Relaxed structures: Fm-3m Li2S(111) on P-3m1 HfS2(0001)

3 cells of Li2S(111) on 4 of HfS2(0001), with [11-2] along [11-20]; the film is strained by +4.7% and +4.7% in the plane and −1.8% along its normal. The learned potential PET-MAD placed the film on the substrate, for up to three pairs of terminations. DFT then relaxed up to 6 Å on each side of the interface, with the rest of the substrate held and the rest of the film rigid, and the same atoms of each slab alone.

The interface (16 Hf, 36 Li and 50 S atoms), relaxed in r2SCAN+rVV10:
102
Lattice="7.2596 0 0 -3.6298 6.287 0 0 0 53.76" pbc="T T F"
S 1.813 1.04 6.696
S 5.443 1.04 6.696
S -0.002 4.183 6.696
S 3.628 4.183 6.696
Hf 1.81 3.13 8.131
Hf 5.439 3.13 8.131
Hf -0.005 6.273 8.131
Hf 3.624 6.273 8.131
S -0.003 2.088 9.566
S 3.626 2.088 9.566
S -1.818 5.232 9.566
S 1.812 5.232 9.566
S 1.815 1.048 12.577
S 5.445 1.048 12.577
S 0 4.191 12.577
S 3.63 4.191 12.577
Hf 0 0 14.013
Hf 3.63 0 14.013
Hf -1.815 3.143 14.013
Hf 1.815 3.143 14.013
S 0 2.096 15.449
S 3.63 2.096 15.449
S -1.815 5.239 15.449
S 1.815 5.239 15.449
S 1.815 1.048 18.462
S 5.445 1.048 18.462
S 0 4.191 18.462
S 3.63 4.191 18.462
Hf 0 0 19.898
Hf 3.63 0 19.898
Hf -1.815 3.143 19.898
Hf 1.815 3.143 19.898
S 0 2.096 21.334
S 3.63 2.096 21.334
S -1.815 5.239 21.334
S 1.815 5.239 21.334
S 1.827 1.056 24.294
S 5.461 1.061 24.294
S 0.019 4.199 24.294
S 3.646 4.201 24.298
Hf 0.014 0.012 25.728
Hf 3.646 0.01 25.73
Hf -1.796 3.153 25.728
Hf 1.829 3.151 25.728
S 0.015 2.106 27.181
S 3.64 2.103 27.171
S -1.795 5.246 27.171
S 1.831 5.255 27.171
Li 6.073 0.021 29.788
Li 2.457 2.12 29.787
Li -1.184 4.225 29.788
S 1.235 0.038 30.465
S 4.88 2.12 30.465
S 1.231 4.209 30.465
Li 3.658 0.026 31.27
Li 0.029 2.123 31.264
Li 3.658 4.218 31.268
Li 1.238 0.029 32.907
Li 4.871 2.122 32.907
Li 1.238 4.217 32.907
S 3.659 0.027 33.695
S 0.029 2.123 33.696
S 3.659 4.218 33.694
Li 6.078 0.028 34.48
Li 2.449 2.123 34.48
Li -1.181 4.219 34.48
Li 3.66 0.025 36.125
Li 0.03 2.121 36.125
Li 3.66 4.217 36.125
S 6.081 0.026 36.907
S 2.451 2.122 36.907
S -1.179 4.218 36.907
Li 1.239 0.028 37.69
Li 4.868 2.123 37.69
Li 1.239 4.219 37.69
Li 6.08 0.025 39.335
Li 2.45 2.121 39.335
Li -1.18 4.217 39.335
S 1.241 0.026 40.117
S 4.871 2.122 40.117
S 1.241 4.218 40.117
Li 3.659 0.028 40.9
Li 0.029 2.123 40.9
Li 3.659 4.219 40.9
Li 1.24 0.025 42.545
Li 4.87 2.121 42.545
Li 1.24 4.217 42.545
S 3.66 0.027 43.315
S 0.03 2.122 43.315
S 3.66 4.218 43.315
Li 6.076 0.027 44.113
Li 2.447 2.123 44.113
Li -1.183 4.218 44.113
Li 3.66 0.029 45.735
Li 0.03 2.125 45.735
Li 3.66 4.221 45.735
S 6.078 0.029 46.546
S 2.448 2.124 46.546
S -1.182 4.22 46.546
Li 1.237 0.031 47.123
Li 4.867 2.126 47.123
Li 1.237 4.222 47.123

The strained slab of Fm-3m Li2S(111) alone (36 Li and 18 S atoms), relaxed in r2SCAN+rVV10:
54
Lattice="7.2596 0 0 -3.6298 6.287 0 0 0 30.24" pbc="T T F"
Li 6.082 0.029 6.51
Li 2.452 2.125 6.51
Li -1.178 4.221 6.51
S 1.243 0.029 7.086
S 4.873 2.124 7.086
S 1.243 4.22 7.086
Li 3.662 0.03 7.899
Li 0.032 2.126 7.899
Li 3.662 4.221 7.899
Li 1.24 0.03 9.519
Li 4.87 2.125 9.519
Li 1.24 4.221 9.519
S 3.66 0.031 10.318
S 0.03 2.127 10.318
S 3.66 4.222 10.318
Li 6.078 0.032 11.087
Li 2.448 2.128 11.087
Li -1.182 4.223 11.087
Li 3.659 0.03 12.732
Li 0.03 2.126 12.732
Li 3.659 4.221 12.732
S 6.08 0.031 13.514
S 2.45 2.127 13.514
S -1.18 4.222 13.514
Li 1.238 0.032 14.297
Li 4.868 2.128 14.297
Li 1.238 4.223 14.297
Li 6.079 0.03 15.942
Li 2.449 2.126 15.942
Li -1.18 4.221 15.942
S 1.24 0.031 16.725
S 4.87 2.127 16.725
S 1.24 4.222 16.725
Li 3.658 0.032 17.507
Li 0.028 2.128 17.507
Li 3.658 4.223 17.507
Li 1.24 0.03 19.152
Li 4.869 2.126 19.152
Li 1.24 4.221 19.152
S 3.659 0.031 19.922
S 0.029 2.127 19.922
S 3.659 4.223 19.922
Li 6.076 0.032 20.72
Li 2.446 2.127 20.72
Li -1.184 4.223 20.72
Li 3.659 0.034 22.342
Li 0.029 2.13 22.342
Li 3.659 4.225 22.342
S 6.077 0.033 23.153
S 2.448 2.129 23.153
S -1.182 4.224 23.153
Li 1.236 0.035 23.73
Li 4.866 2.131 23.73
Li 1.236 4.226 23.73
